Relaxed structures from a DFT study of these cases:
- C on O's site with added F near the interface of amorphous Al2O3 on amorphous InGaZnO4
- C on O's site near the interface of amorphous Al2O3 on amorphous InGaZnO4

They can include metastable forms and reference structures, such as a clean host or a free molecule. Learned potentials proposed many of the starting structures, and made any amorphous part.

A periodic cell (Al52CGa20In20O157Zn20), relaxed in r2SCAN:
270
Lattice="11 0 0 0 11 0 0 0 25.6374" pbc="T T T"
O 7.582 9.48 0.224
Ga 8.285 3.749 0.332
O 0.285 9.922 0.253
In 2.558 3.942 0.498
Zn 6.964 0.26 0.67
Zn 3.557 0.538 0.671
O 5.684 7.197 0.66
Ga 5.688 5.303 1.05
O 8.947 5.331 1.104
In 3.543 7.488 1.1
O 1.372 7.719 1.144
In 9.418 9.081 1.066
O 5.875 3.215 1.177
In 10.934 6.137 1.16
O 3.838 5.363 1.324
O 3.097 2.204 1.627
O 9.082 2.648 1.607
O 3.357 9.805 1.565
Zn 10.989 2.893 1.676
O 0.416 0.969 1.76
Zn 1.484 9.645 1.857
O 0.92 4.491 2.188
O 5.857 0.288 2.335
O 9.703 7.53 2.537
O 8.818 10.594 2.458
Ga 5.813 2.108 2.582
O 6.371 5.53 2.826
Zn 8.455 5.803 2.976
Ga 10.395 0.263 3.111
O 4.227 7.679 3.098
Ga 2.839 2.007 3.419
Zn 8.878 2.819 3.514
O 0.454 9.718 3.535
In 4.278 9.855 3.463
O 1.143 6.71 3.79
O 7.158 2.083 3.873
O 4.592 2.639 3.896
Zn 4.927 4.658 3.888
Ga 1.327 4.85 4.003
Ga 10.809 7.96 3.972
O 2.914 0.333 4.101
In 7.385 10.899 4.133
O 9.4 4.505 4.22
In 6.024 7.287 4.196
O 1.584 2.96 4.306
O 6.057 9.342 4.364
O 10.096 1.417 4.506
Zn 2.955 7.085 4.461
O 3.186 5.102 4.603
O 7.912 6.795 4.9
Zn 1.658 10.237 5.101
O 3.023 8.889 5.21
O 6.143 4.248 5.434
O 8.8 10.002 5.403
Ga 5.762 2.401 5.495
Zn 0.179 2.82 5.678
O 10.623 8.029 5.767
O 0.838 4.822 5.946
In 8.31 4.894 5.916
O 6.513 0.798 5.955
O 4.927 6.848 5.963
In 2.794 3.997 6.442
In 9.797 0.417 6.502
In 8.626 8.156 6.469
O 4.252 2.356 6.675
Zn 0.235 6.46 6.747
O 0.81 10.652 6.781
In 3.943 8.353 6.996
O 9.825 2.474 7.088
Zn 5.633 5.356 7.064
O 1.564 2.413 7.168
Zn 2.886 0.937 7.396
O 9.308 6.219 7.358
O 7.456 4.091 7.618
O 1.741 7.601 7.614
O 6.937 8.705 7.554
In 6.303 10.743 7.733
O 4.087 10.376 7.772
O 4.048 4.604 8.023
Ga 0.857 9.227 7.962
O 8.448 0.272 8.142
In 8.098 2.372 8.549
Ga 4.604 2.775 8.58
O 10.143 8.975 8.64
O 6.09 1.676 8.786
In 0.22 2.955 8.777
Zn 8.345 5.367 8.945
O 6.22 5.965 8.854
O 4.303 7.974 9.03
O 3.272 1.614 9.336
O 1.965 9.639 9.446
Zn 2.201 7.321 9.513
In 6.488 7.945 9.474
O 10.998 1.05 9.613
O 9.371 3.717 9.662
Ga 3.978 9.68 9.786
O 5.989 10.052 9.837
O 1.635 3.903 9.933
Ga 4.802 5.384 9.936
Zn 1.751 0.468 10.028
In 9.406 10.826 9.987
Ga 10.034 7.819 10.124
O 8.37 7.008 10.175
O 4.726 3.59 10.31
O 0.485 6.786 10.39
O 8.093 1.357 10.637
Zn 6.186 0.889 10.684
O 3.215 6.205 10.695
Ga 3.009 2.984 10.883
O 9.804 9.284 11.293
O 5.74 6.312 11.421
In 1.186 5.171 11.592
O 2.197 1.419 11.693
In 9.117 2.822 11.725
C 3.789 9.482 11.819
Zn 7.652 6.36 11.998
Ga 4.184 7.079 12.043
O 5.177 1.517 12.198
O 5.067 8.745 12.245
O 10.931 3.555 12.292
Zn 3.722 0.33 12.398
O 2.855 4.069 12.411
O 8.171 4.597 12.422
O 10.065 1.017 12.785
Ga 0.858 1.348 12.977
O 7.979 8.023 13.065
Ga 9.69 8.985 13.098
Ga 2.323 9.054 13.178
O 0.507 8.326 13.39
O 3.125 7.196 13.492
O 0.589 5.58 13.616
Ga 5.988 2.014 13.724
Ga 6.372 8.755 13.705
O 7.81 2.249 13.757
Zn 3.973 4.337 13.841
O 1.645 10.831 13.789
O 5.842 3.877 14.014
Al 0.019 3.987 14.068
Al 7.736 4.119 14.056
O 6.389 10.489 14.127
O 0.971 2.519 14.354
Al 0.651 7.003 14.574
O 9.487 9.95 14.616
In 9.281 1.064 14.801
O 9.418 3.852 14.877
O 7.459 5.644 15.017
O 3.07 9.2 15.018
O 5.665 7.685 15.195
Al 3.6 7.506 15.314
O 5.341 1.541 15.44
O 4.09 5.713 15.383
O 10.179 7.255 15.516
Al 1.948 10.461 15.539
O 3.099 3.452 15.739
Al 6.221 0.028 15.76
Al 5.815 5.751 15.785
O 1.919 6.793 15.754
Al 8.635 6.53 16.044
Al 1.368 2.513 16.092
O 0.672 4.274 16.107
Al 2.388 5.089 16.127
Al 9.848 8.986 16.06
O 7.871 0.372 16.299
O 2.251 1.005 16.283
O 0.494 9.693 16.332
O 8.207 8.272 16.39
O 10.522 1.9 16.493
Al 4.607 2.823 16.456
Al 9.802 3.607 16.686
O 5.74 4.166 16.774
O 5.523 9.793 16.796
Al 6.518 8.266 16.905
O 8.928 5.195 17.2
O 8.066 2.87 17.274
O 6.643 6.438 17.342
O 3.93 7.69 17.292
Al 7.27 4.394 17.621
O 2.753 10.196 17.711
Al 7.908 1.222 17.835
O 2.519 5.227 17.882
Al 4.198 9.325 17.86
O 4.27 2.002 17.953
O 1.548 2.606 18.044
Al 1.006 9.62 18.047
Al 2.632 1.063 18.141
Al 2.724 6.904 18.351
O 10.325 3.55 18.51
O 10.191 9.136 18.528
O 6.467 0.583 18.647
Al 10.888 1.82 18.647
O 1.37 7.987 18.56
Al 1.137 4.33 18.658
O 6.726 8.541 18.7
O 0.873 0.234 18.818
O 9.325 0.867 18.807
O 0.113 5.789 18.886
Al 7.196 6.837 19.142
Al 9.45 5.096 19.217
O 7.462 4.795 19.331
O 8.937 6.886 19.339
Al 10.696 7.483 19.274
Al 5.104 1.555 19.488
O 4.548 9.369 19.648
Al 9.482 10.325 19.653
Al 6.373 9.999 19.794
O 3.331 0.917 19.895
O 3.445 6.769 19.962
O 5.941 6.425 20.346
O 0.457 1.942 20.441
O 1.862 4.269 20.358
O 5.996 2.837 20.457
O 7.991 10.194 20.504
Al 0.978 0.222 20.714
Al 6.155 4.66 20.788
Al 4.836 7.792 20.758
O 5.566 0.385 20.882
O 9.769 4.742 20.94
O 2.069 9.782 20.857
O 0.112 7.508 21.004
Al 3.754 10.503 20.952
Al 2.942 5.497 21.071
O 10.449 10.387 21.082
Al 1.292 3.018 21.491
O 6.198 8.806 21.464
O 4.375 4.596 21.635
Al 6.602 1.686 21.826
Al 0.051 5.812 21.816
Al 1.665 8.199 21.784
O 3.608 8.258 22.028
Al 7.592 9.637 22.136
O 1.816 6.298 22.171
O 8.272 2.362 22.254
O 7.193 4.88 22.299
Al 8.881 4.22 22.396
O 1 0.504 22.528
O 2.692 2.486 22.51
O 0.411 3.983 22.646
O 3.866 10.956 22.761
Al 4.146 3.398 22.925
Al 10.612 10.266 22.875
O 6.983 0.119 23.006
O 9.06 9.097 22.989
O 5.614 2.428 23.128
O 9.776 5.963 23.088
Al 2.468 0.879 23.312
O 0.77 8.886 23.285
O 5.021 6.441 23.607
Al 6.58 5.771 23.711
Al 4.138 7.91 23.654
Al 5.348 10.834 23.743
Al 9.268 7.483 23.768
Al 8.716 1.745 23.876
O 10.005 0.547 24.192
O 9.309 3.56 24.219
O 7.572 7.178 24.201
Al 0.094 3.939 24.346
O 5.354 9.131 24.255
O 4.06 3.489 24.693
O 2.817 8.035 24.778
O 2.144 0.549 24.968
Al 5.713 2.649 25.023
Al 1.04 8.406 25.023
O 6.686 4.612 25.092
O 5.199 0.82 25.223
O 7.506 1.957 25.176
O 0.992 5.16 25.212
O 10.263 7.675 25.228
Al 6.549 8.232 25.214
O 0.583 2.588 25.366
Al 0.445 0.753 25.525

A periodic cell (Al52CGa20In20O157Zn20), relaxed in r2SCAN:
270
Lattice="11 0 0 0 11 0 0 0 25.6374" pbc="T T T"
O 7.596 9.498 0.238
Ga 8.302 3.746 0.329
O 0.295 9.935 0.257
In 2.578 3.944 0.525
Zn 6.931 0.26 0.659
Zn 3.577 0.533 0.688
O 5.728 7.192 0.668
Ga 5.706 5.304 1.096
O 8.999 5.31 1.099
In 3.596 7.516 1.076
O 1.408 7.728 1.131
In 9.432 9.098 1.078
O 5.873 3.223 1.188
In 10.976 6.141 1.165
O 3.852 5.391 1.322
O 3.112 2.188 1.65
O 9.077 2.636 1.614
O 3.382 9.8 1.593
Zn 10.975 2.888 1.656
O 0.428 0.974 1.77
Zn 1.508 9.65 1.837
O 0.954 4.447 2.167
O 5.831 0.271 2.32
O 9.687 7.517 2.52
O 8.86 10.56 2.539
Ga 5.834 2.089 2.575
O 6.425 5.529 2.874
Zn 8.488 5.781 2.964
Ga 10.435 0.282 3.146
O 4.36 7.684 3.075
Ga 2.883 1.977 3.443
Zn 8.888 2.808 3.53
O 0.46 9.695 3.494
In 4.343 9.859 3.482
O 1.119 6.668 3.667
O 7.184 2.04 3.841
O 4.632 2.646 3.895
Ga 10.804 7.931 3.936
Zn 5.032 4.66 3.994
Ga 1.367 4.825 3.964
O 2.953 0.316 4.182
O 9.4 4.495 4.238
Zn 2.943 7.065 4.245
In 7.487 10.896 4.21
O 1.653 2.957 4.34
In 6.104 7.306 4.279
O 6.115 9.369 4.429
O 10.121 1.418 4.549
O 3.238 5.133 4.562
O 8.001 6.856 4.976
Zn 1.654 10.085 5.036
O 3.033 8.768 5.115
Ga 5.758 2.362 5.5
O 6.209 4.174 5.543
Zn 0.135 2.865 5.638
O 8.85 10.063 5.608
O 10.743 8.071 5.726
O 0.875 4.847 5.878
In 8.336 4.948 5.943
O 6.651 0.857 5.979
O 5.104 6.738 6.074
In 2.808 3.987 6.364
O 4.15 2.271 6.546
In 8.787 8.186 6.611
In 9.871 0.453 6.725
Zn 0.362 6.493 6.708
O 0.951 10.668 6.754
In 3.947 8.198 6.924
Zn 2.769 0.833 6.999
O 1.524 2.464 7.143
O 9.753 2.561 7.072
Zn 5.697 5.293 7.317
O 9.485 6.212 7.334
O 4.2 10.299 7.259
O 1.833 7.609 7.589
O 7.061 8.73 7.699
In 6.437 10.764 7.695
O 7.502 4.372 7.772
Ga 0.908 9.218 7.928
O 4.015 4.422 8.057
O 8.46 0.352 8.337
In 8.063 2.504 8.53
Ga 4.375 2.585 8.509
O 10.19 8.877 8.477
O 6.055 1.83 8.598
In 0.249 2.955 8.748
O 3.309 1.052 9.033
Zn 8.639 5.44 8.981
O 4.243 8.227 9.058
Ga 3.929 10.135 9.142
O 5.919 6.007 9.18
O 10.966 0.946 9.312
O 2.024 9.656 9.434
In 6.421 8.041 9.539
Zn 2.255 7.478 9.56
O 9.498 3.759 9.67
O 5.702 10.364 9.765
Zn 1.657 0.497 10.018
O 1.652 3.762 10.035
Ga 4.632 5.101 10.115
O 8.384 6.966 10.129
Ga 9.996 7.877 10.053
O 0.478 6.862 10.346
In 9.363 0.137 10.351
O 4.485 3.245 10.357
Zn 6.009 1.211 10.539
O 7.91 1.677 10.614
O 3.133 6.171 10.651
Ga 2.874 2.941 11.241
O 9.61 9.283 11.242
In 1.126 5.213 11.532
Ga 4.398 7.315 11.617
O 2.175 1.3 11.68
In 9.094 2.979 11.723
O 6.208 8.059 11.653
O 5.312 5.657 11.877
Zn 7.469 6.391 11.923
O 10.027 0.923 12.306
O 5.197 1.27 12.283
O 0.009 3.429 12.33
C 3.627 8.877 12.442
O 8.169 4.689 12.469
O 2.728 4.13 12.633
Zn 4.66 10.51 12.597
Ga 0.748 1.377 12.842
Ga 9.572 8.941 13.062
Ga 1.972 9.272 13.303
Zn 4.383 4.755 13.368
O 0.258 5.615 13.439
O 8.148 7.783 13.385
O 0.356 8.299 13.358
O 4.343 7.951 13.539
Ga 6.042 2.004 13.7
O 7.906 2.206 13.728
Ga 6.382 8.383 13.701
O 1.299 10.868 13.891
O 5.928 3.797 14.026
Al 10.985 3.989 14.112
Al 7.742 4.147 14.096
O 6.172 10.188 14.053
O 0.513 2.258 14.434
Al 0.509 6.942 14.489
O 9.459 10.021 14.548
In 9.4 1.121 14.831
O 9.367 3.869 14.948
O 7.425 5.619 15.112
O 2.829 9.216 15.1
O 4.166 5.762 15.216
O 2.034 6.745 15.272
Al 3.689 7.628 15.303
O 5.368 1.467 15.384
O 5.797 7.644 15.44
O 10.207 7.262 15.605
Al 1.786 10.521 15.618
O 3.086 3.396 15.728
Al 6.202 10.923 15.668
O 0.769 4.324 15.804
Al 2.494 5.084 15.907
Al 5.801 5.796 15.894
Al 9.798 9.018 15.989
Al 1.36 2.57 16.069
Al 8.642 6.533 16.065
O 7.834 0.363 16.234
O 2.184 1.044 16.301
Al 4.604 2.789 16.387
O 0.346 9.785 16.425
O 8.238 8.28 16.473
O 10.451 1.951 16.633
Al 9.62 3.575 16.763
O 5.671 4.184 16.808
O 5.517 9.793 16.833
Al 6.556 8.275 17.008
O 3.846 7.727 17.242
O 7.961 2.883 17.316
O 8.893 5.21 17.253
O 6.63 6.406 17.489
Al 7.192 4.444 17.692
O 2.424 5.313 17.697
O 2.69 10.23 17.727
Al 7.858 1.195 17.804
Al 4.142 9.361 17.849
O 4.269 1.977 17.911
O 1.525 2.68 18.02
Al 2.601 1.111 18.141
Al 0.938 9.657 18.122
Al 2.686 6.919 18.329
O 10.301 3.602 18.513
O 1.339 8 18.533
Al 10.849 1.861 18.633
Al 1.155 4.381 18.641
O 6.449 0.572 18.663
O 10.197 9.171 18.695
O 0.848 0.299 18.841
O 9.274 0.894 18.813
O 6.739 8.551 18.777
O 0.121 5.815 18.941
Al 7.204 6.843 19.231
Al 9.451 5.112 19.26
Al 10.68 7.511 19.328
O 7.463 4.792 19.408
O 8.938 6.889 19.406
Al 5.087 1.569 19.472
O 4.521 9.387 19.637
Al 9.448 10.388 19.717
Al 6.352 10.028 19.825
O 3.309 0.96 19.891
O 3.453 6.766 19.914
O 1.919 4.29 20.318
O 0.443 2.001 20.447
O 5.934 6.439 20.41
O 5.969 2.846 20.462
O 7.958 10.245 20.553
Al 0.952 0.28 20.738
Al 4.826 7.819 20.746
Al 6.147 4.665 20.827
O 5.528 0.403 20.89
O 2.04 9.818 20.857
Al 3.73 10.539 20.945
O 9.783 4.741 20.977
O 0.106 7.533 21.049
Al 2.96 5.527 21.068
O 10.415 10.476 21.137
Al 1.325 3.059 21.473
O 6.171 8.836 21.483
O 4.377 4.621 21.657
Al 6.586 1.695 21.826
Al 0.062 5.825 21.847
Al 1.657 8.229 21.799
O 3.596 8.264 22.013
O 1.833 6.322 22.162
Al 7.578 9.649 22.167
O 8.259 2.368 22.255
O 7.19 4.886 22.331
Al 8.869 4.221 22.411
O 2.709 2.498 22.503
O 1.002 0.539 22.554
O 0.481 4.03 22.649
O 3.853 10.957 22.768
Al 4.147 3.417 22.939
Al 10.609 10.296 22.905
O 6.97 0.137 23.02
O 9.055 9.11 23.009
O 5.615 2.448 23.135
O 9.79 5.972 23.118
Al 2.475 0.903 23.328
O 0.774 8.916 23.297
O 5.026 6.458 23.625
Al 4.15 7.929 23.639
Al 6.582 5.785 23.74
Al 5.337 10.844 23.743
Al 9.281 7.496 23.782
Al 8.713 1.75 23.874
O 10.001 0.557 24.214
O 9.332 3.557 24.203
O 7.584 7.192 24.209
Al 0.119 3.953 24.34
O 5.366 9.142 24.265
O 4.062 3.497 24.707
O 2.836 8.071 24.768
O 2.161 0.557 24.986
Al 5.719 2.668 25.03
Al 1.055 8.42 25.025
O 6.701 4.622 25.115
O 5.2 0.834 25.22
O 7.509 1.974 25.178
O 1.018 5.167 25.218
O 10.279 7.69 25.24
Al 6.568 8.245 25.223
O 0.593 2.594 25.36
Al 0.458 0.763 25.532

A periodic cell (Al52CGa20In20O157Zn20, charge +4), relaxed in r2SCAN:
270
Lattice="11 0 0 0 11 0 0 0 25.6374" pbc="T T T"
Ga 8.286 3.735 0.287
O 7.524 9.477 0.27
O 0.228 9.928 0.258
In 2.551 3.924 0.516
Zn 6.901 0.258 0.69
Zn 3.507 0.556 0.663
O 5.674 7.207 0.745
Ga 5.663 5.276 1.023
In 9.374 9.075 1.044
O 8.967 5.291 1.128
In 10.927 6.137 1.106
In 3.501 7.462 1.117
O 5.808 3.199 1.169
O 1.347 7.73 1.172
O 3.82 5.345 1.381
O 9.108 2.615 1.542
O 3.155 2.185 1.75
Zn -0.001 2.918 1.675
O 3.259 9.943 1.709
O 0.424 0.981 1.766
Zn 1.41 9.653 1.833
O 0.921 4.524 2.204
O 5.783 0.269 2.419
O 9.728 7.537 2.529
O 8.758 10.565 2.492
Ga 5.587 2.11 2.562
O 6.372 5.486 2.789
Zn 8.497 5.801 2.941
Ga 10.332 0.303 3.049
O 4.181 7.754 3.082
Zn 8.703 2.855 3.36
Ga 2.791 2.05 3.529
In 4.234 9.917 3.525
O 0.416 9.767 3.557
O 7.014 2.162 3.791
Zn 4.885 4.718 3.856
O 1.177 6.756 3.915
In 6.076 7.353 3.876
Ga 10.841 7.981 3.934
O 4.536 2.706 4.008
Ga 1.38 4.891 3.985
In 7.339 10.987 4.122
O 9.379 4.384 4.304
O 9.939 1.437 4.436
O 1.488 2.974 4.352
O 5.995 9.392 4.542
O 3.024 0.515 4.552
O 3.168 5.102 4.65
Zn 3.027 7.097 4.583
O 7.936 6.815 4.691
Zn 1.637 10.204 5.045
O 3.047 8.928 5.24
Zn 10.765 3.125 5.355
O 6.13 4.381 5.433
Ga 5.874 2.54 5.485
O 8.627 10.066 5.538
O 5.057 6.879 5.687
O 10.531 8.087 5.769
O 0.757 4.781 5.936
In 8.157 4.942 5.871
O 6.863 1.103 6.027
In 8.438 8.131 6.286
In 9.836 0.515 6.399
In 2.703 4.03 6.495
Zn 3.142 0.962 6.616
Zn 0.039 6.308 6.736
In 4.592 8.608 6.656
O 0.734 10.601 6.704
O 4.448 2.6 6.813
Zn 5.476 5.481 6.986
O 9.963 2.535 7.064
O 9.13 6.295 7.249
Ga 0.384 8.919 7.329
O 4.528 10.638 7.259
O 1.904 2.317 7.377
O 6.791 8.652 7.478
O 1.414 7.459 7.554
In 6.712 10.802 7.615
O 7.452 4.131 7.655
O 3.632 5.317 7.822
O 8.681 0.351 8.174
In 8.202 2.426 8.505
Ga 4.626 2.266 8.643
In 0.332 2.9 8.695
O 4.05 8.378 8.705
O 10.141 9.005 8.68
O 6.289 1.61 8.905
Zn 8.354 5.389 8.915
O 6.036 5.986 8.881
Zn 2.305 7.105 9.149
Ga 4.332 10.148 9.189
O 3.637 0.869 9.382
Ga 4.439 5.304 9.492
In 6.519 7.933 9.514
O 9.457 3.761 9.626
O 0.17 1.081 9.698
O 6.156 10.07 9.718
Zn 1.855 0.392 9.995
O 4.395 3.513 10.013
O 1.562 3.955 9.997
In 9.594 10.824 10.019
O 8.426 6.957 10.116
Ga 10.093 7.81 10.129
O 0.526 6.722 10.309
O 3.411 6.389 10.581
O 8.261 1.342 10.7
Zn 6.405 0.752 10.778
C 2.437 9.674 10.857
Ga 2.873 3.164 11.05
O 3.736 9.51 11.129
O 9.749 9.232 11.295
O 6.037 7.448 11.52
In 9.016 3.021 11.626
In 0.934 5.196 11.64
O 1.632 9.046 11.562
O 2.28 1.527 11.704
Ga 4.271 7.539 11.756
Zn 7.811 6.608 12.063
O 5.255 1.221 12.264
O 10.895 3.313 12.388
O 8.159 4.747 12.431
O 2.776 4.314 12.467
Zn 3.641 0.494 12.818
O 10.284 0.393 12.945
Ga 0.826 1.378 12.891
Ga 9.903 9.366 13.155
O 3.438 7.571 13.337
O 8.432 7.981 13.29
Ga 2.155 8.947 13.497
O 7.933 2.218 13.625
O 0.237 5.593 13.599
Ga 6.104 1.96 13.699
O 0.426 8.367 13.73
O 2.077 10.874 13.739
Zn 4.039 4.355 13.839
O 5.898 3.807 13.893
Al 7.757 4.154 14.055
Al 10.984 3.93 14.199
O 6.405 10.246 14.225
O 0.87 2.369 14.399
Ga 7.204 8.657 14.425
Al 0.436 6.914 14.741
In 9.322 1.027 14.885
O 9.357 9.914 14.859
O 9.357 3.767 14.96
O 7.474 5.645 15.052
O 3.119 9.178 15.169
O 4.152 5.727 15.3
Al 3.74 7.518 15.279
O 5.721 7.633 15.347
O 5.317 1.49 15.354
O 1.99 6.75 15.512
O 3.146 3.462 15.657
Al 2.118 10.486 15.725
Al 5.843 5.762 15.833
Al 6.173 10.979 15.784
O 0.735 4.29 15.948
O 10.171 7.229 15.921
Al 1.368 2.527 16.11
Al 2.438 5.095 16.058
Al 8.562 6.503 16.221
O 7.789 0.443 16.313
O 2.345 1.088 16.299
O 8.029 8.295 16.286
Al 9.875 9.009 16.316
O 0.559 9.773 16.314
Al 4.614 2.786 16.419
O 10.515 1.898 16.561
O 5.74 4.148 16.734
Al 9.654 3.513 16.781
O 5.494 9.79 16.885
Al 6.39 8.208 17.047
O 8.882 5.117 17.276
O 3.962 7.667 17.34
O 7.997 2.841 17.392
O 6.698 6.38 17.418
Al 7.199 4.372 17.719
O 2.753 10.229 17.661
O 2.492 5.249 17.816
Al 7.854 1.183 17.896
O 4.309 2.017 17.948
Al 4.163 9.321 17.92
O 1.555 2.636 18.033
Al 1.024 9.647 18.033
Al 2.66 1.126 18.168
O 10.117 9.137 18.347
Al 2.724 6.892 18.379
O 10.326 3.532 18.528
O 1.359 8.002 18.518
O 6.437 0.539 18.704
Al 10.875 1.802 18.662
Al 1.156 4.331 18.676
O 0.878 0.233 18.814
O 9.312 0.831 18.805
O 6.713 8.495 18.781
O 0.121 5.771 18.865
Al 9.455 5.077 19.224
Al 10.707 7.453 19.235
Al 7.199 6.799 19.25
O 8.95 6.887 19.296
O 7.433 4.806 19.413
Al 5.103 1.554 19.514
Al 9.45 10.287 19.632
O 4.518 9.365 19.685
O 3.339 0.927 19.886
Al 6.347 9.984 19.854
O 3.416 6.757 19.986
O 0.455 1.926 20.437
O 1.873 4.261 20.359
O 5.912 6.422 20.422
O 5.969 2.837 20.484
O 7.983 10.164 20.523
Al 0.961 0.203 20.715
Al 4.808 7.791 20.8
O 5.543 0.384 20.927
Al 6.119 4.651 20.855
O 9.755 4.755 20.944
O 2.077 9.783 20.855
O 0.113 7.509 20.962
O 10.456 10.314 21.034
Al 3.748 10.525 20.977
Al 2.921 5.495 21.114
Al 1.274 3.013 21.491
O 6.166 8.82 21.503
O 4.352 4.602 21.694
Al 0.026 5.822 21.822
Al 1.654 8.193 21.786
Al 6.58 1.689 21.85
O 3.578 8.223 22.063
O 1.778 6.295 22.191
Al 7.575 9.638 22.168
O 8.25 2.362 22.26
O 7.178 4.873 22.338
Al 8.871 4.213 22.403
O 0.96 0.481 22.523
O 2.66 2.466 22.519
O 0.385 3.975 22.638
O 3.838 10.945 22.785
Al 10.59 10.243 22.858
O 6.98 0.125 23.041
Al 4.108 3.376 22.951
O 9.049 9.095 23.002
O 9.757 5.964 23.095
O 5.58 2.41 23.153
Al 2.428 0.858 23.315
O 0.752 8.873 23.283
Al 6.568 5.774 23.737
O 5.005 6.45 23.718
Al 4.113 7.916 23.691
Al 9.246 7.478 23.773
Al 5.329 10.833 23.758
Al 8.676 1.716 23.874
O 9.987 0.546 24.193
O 9.307 3.547 24.227
O 7.558 7.182 24.236
Al 0.096 3.93 24.339
O 5.328 9.135 24.283
O 4.028 3.465 24.721
O 2.801 8.075 24.829
O 2.107 0.534 24.975
Al 5.688 2.628 25.032
Al 1.015 8.418 25.022
O 6.685 4.612 25.116
O 7.476 1.955 25.186
O 1.002 5.152 25.207
O 10.248 7.669 25.232
Al 6.508 8.22 25.238
O 5.175 0.803 25.26
O 0.605 2.597 25.384
Al 0.406 0.759 25.51
